Relaxed structures: P-6m2 MoC(10-11) on Pnma Ni2Ge(100)

5 cells of MoC(10-11) on 2 of Ni2Ge(100), with [10-1-2] along [010]; the film is strained by +0.1% and −1.5% in the plane and +0.5% along its normal. The learned potential PET-MAD placed the film on the substrate, for up to three pairs of terminations. DFT then relaxed up to 6 Å on each side of the interface, with the rest of the substrate held and the rest of the film rigid, and the same atoms of each slab alone.

The interface (35 C, 20 Ge, 35 Mo and 40 Ni atoms), relaxed in r2SCAN+rVV10:
130
Lattice="-7.5734 0 0 -3.7867 -7.1651 0 0 0 38.4" pbc="T T F"
Ni -6.625 -2.204 6.939
Ni -2.838 -2.204 6.939
Ge -6.623 -4.501 7.407
Ge -2.836 -4.501 7.407
Ge -4.731 -0.929 7.396
Ge -0.945 -0.929 7.396
Ni -10.411 -6.829 7.615
Ni -6.624 -6.829 7.615
Ni -8.517 -3.219 8.146
Ni -4.731 -3.219 8.146
Ni -8.518 -5.637 8.729
Ni -4.731 -5.637 8.729
Ni -6.623 -1.605 9.275
Ni -2.836 -1.605 9.275
Ni -6.625 -4.097 9.812
Ni -2.838 -4.097 9.812
Ge -10.411 -6.445 9.981
Ge -6.624 -6.445 9.981
Ge -8.518 -2.807 10.421
Ge -4.731 -2.807 10.421
Ni -4.731 -0.471 10.644
Ni -0.944 -0.471 10.644
Ni -8.522 -5.133 11.271
Ni -4.735 -5.133 11.271
Ni -6.626 -2.07 11.745
Ni -2.839 -2.07 11.745
Ni -10.414 -6.735 12.353
Ni -6.627 -6.735 12.353
Ge -6.627 -4.393 12.547
Ge -2.84 -4.393 12.547
Ge -4.733 -0.811 12.947
Ge -0.947 -0.811 12.947
Ni -8.52 -3.153 13.142
Ni -4.733 -3.153 13.142
Ni -8.543 -5.688 13.779
Ni -4.705 -5.688 13.807
Ni -6.623 -1.451 14.277
Ni -2.838 -1.5 14.285
Ni -2.842 -4.009 14.815
Ni -6.618 -3.993 14.882
Ge -6.634 -6.355 15.006
Ge -10.406 -6.354 15.196
Ge -4.718 -2.765 15.475
Ge -8.539 -2.743 15.487
Ni -0.947 -0.429 15.721
Ni -4.733 -0.456 15.755
Ni -8.595 -5.032 16.191
Ni -4.626 -5.038 16.308
Ni -6.605 -2.066 16.799
Ni -2.884 -2.231 16.916
Ni -6.659 -6.854 17.262
Ge -6.655 -4.446 17.393
Ni -10.395 -6.823 17.591
Ge -2.768 -4.417 17.794
Ge -1.057 -0.847 18.064
Ge -4.677 -0.928 18.178
Ni -4.891 -3.26 18.372
Ni -8.36 -3.067 18.398
Ni -8.358 -5.662 18.541
Ni -4.932 -5.743 18.718
Mo -2.888 -2.746 20.045
Mo -6.668 -1.378 19.991
Mo -6.692 -7.046 20.115
Mo -10.441 -5.659 20.138
Mo -6.688 -4.215 20.113
C -4.505 -7.053 20.309
C -4.506 -4.176 20.267
C -8.299 -2.807 20.343
C -8.278 -5.639 20.427
C -4.512 -1.304 20.389
Mo -8.79 -7.073 21.942
Mo -5.001 -5.633 21.928
Mo -8.798 -4.192 21.938
Mo -5.004 -2.758 21.91
Mo -1.208 -1.34 21.9
C -6.61 -7.08 22.233
C -10.423 -5.625 22.241
C -6.623 -4.2 22.227
C -2.835 -2.765 22.194
C -6.62 -1.332 22.187
Mo -10.906 -7.073 23.807
Mo -7.116 -5.636 23.814
Mo -3.336 -4.199 23.812
Mo -7.118 -2.766 23.805
Mo -3.329 -1.342 23.81
C -8.727 -7.072 24.114
C -4.943 -5.639 24.103
C -8.729 -4.2 24.115
C -4.943 -2.766 24.097
C -1.153 -1.344 24.099
Mo -5.445 -7.071 25.687
Mo -9.232 -5.638 25.687
Mo -5.445 -4.205 25.687
Mo -1.658 -2.772 25.687
Mo -5.445 -1.339 25.687
C -10.848 -7.068 26.002
C -7.061 -5.635 26.002
C -3.275 -4.202 26.002
C -7.061 -2.769 26.002
C -3.275 -1.336 26.002
Mo -7.531 -7.07 27.562
Mo -3.744 -5.638 27.562
Mo -7.531 -4.205 27.562
Mo -3.744 -2.771 27.562
Mo -7.531 -1.338 27.562
C -5.345 -7.07 27.871
C -9.132 -5.637 27.871
C -5.345 -4.204 27.871
C -1.558 -2.771 27.871
C -5.345 -1.338 27.871
Mo -9.625 -7.07 29.457
Mo -5.839 -5.637 29.457
Mo -9.625 -4.204 29.457
Mo -5.839 -2.771 29.457
Mo -2.052 -1.338 29.457
C -7.458 -7.069 29.734
C -3.672 -5.636 29.734
C -7.458 -4.203 29.734
C -3.672 -2.77 29.734
C -7.458 -1.337 29.734
Mo -4.195 -7.069 31.301
Mo -7.981 -5.636 31.301
Mo -4.195 -4.204 31.301
Mo -7.981 -2.77 31.301
Mo -4.195 -1.337 31.301
C -9.527 -7.066 31.546
C -5.74 -5.633 31.546
C -9.527 -4.2 31.546
C -5.74 -2.767 31.546
C -1.954 -1.334 31.546

The strained slab of P-6m2 MoC(10-11) alone (35 C and 35 Mo atoms), relaxed in r2SCAN+rVV10:
70
Lattice="-7.5734 0 0 -3.7867 -7.1651 0 0 0 25.6" pbc="T T F"
Mo -6.663 -7.079 7.068
Mo -10.45 -5.646 7.068
Mo -6.663 -4.213 7.068
Mo -2.877 -2.78 7.068
Mo -6.663 -1.347 7.068
C -4.47 -7.082 7.294
C -8.256 -5.649 7.294
C -4.47 -4.216 7.294
C -8.256 -2.783 7.294
C -4.47 -1.35 7.294
Mo -8.746 -7.08 8.873
Mo -4.959 -5.647 8.873
Mo -8.746 -4.214 8.873
Mo -4.959 -2.781 8.873
Mo -1.172 -1.348 8.873
C -6.585 -7.08 9.145
C -10.372 -5.646 9.145
C -6.585 -4.213 9.145
C -2.798 -2.78 9.145
C -6.585 -1.347 9.145
Mo -10.862 -7.082 10.749
Mo -7.075 -5.649 10.749
Mo -3.288 -4.216 10.749
Mo -7.075 -2.783 10.749
Mo -3.289 -1.35 10.749
C -8.688 -7.082 11.057
C -4.901 -5.649 11.057
C -8.688 -4.215 11.057
C -4.901 -2.783 11.057
C -1.115 -1.349 11.057
Mo -5.399 -7.083 12.631
Mo -9.185 -5.65 12.631
Mo -5.399 -4.217 12.631
Mo -1.612 -2.784 12.631
Mo -5.399 -1.351 12.631
C -10.802 -7.08 12.946
C -7.015 -5.647 12.946
C -3.228 -4.213 12.946
C -7.015 -2.78 12.946
C -3.228 -1.347 12.946
Mo -7.484 -7.082 14.507
Mo -3.698 -5.649 14.507
Mo -7.484 -4.216 14.507
Mo -3.698 -2.783 14.507
Mo -7.484 -1.35 14.507
C -5.299 -7.081 14.815
C -9.085 -5.648 14.815
C -5.299 -4.215 14.815
C -1.512 -2.782 14.815
C -5.299 -1.349 14.815
Mo -9.579 -7.081 16.401
Mo -5.792 -5.648 16.401
Mo -9.579 -4.215 16.401
Mo -5.792 -2.782 16.401
Mo -2.006 -1.349 16.401
C -7.412 -7.081 16.678
C -3.625 -5.648 16.678
C -7.412 -4.215 16.678
C -3.625 -2.782 16.678
C -7.412 -1.349 16.678
Mo -4.148 -7.081 18.245
Mo -7.935 -5.648 18.245
Mo -4.148 -4.215 18.245
Mo -7.935 -2.782 18.245
Mo -4.148 -1.349 18.245
C -9.481 -7.078 18.49
C -5.694 -5.645 18.49
C -9.481 -4.212 18.49
C -5.694 -2.779 18.49
C -1.907 -1.346 18.49
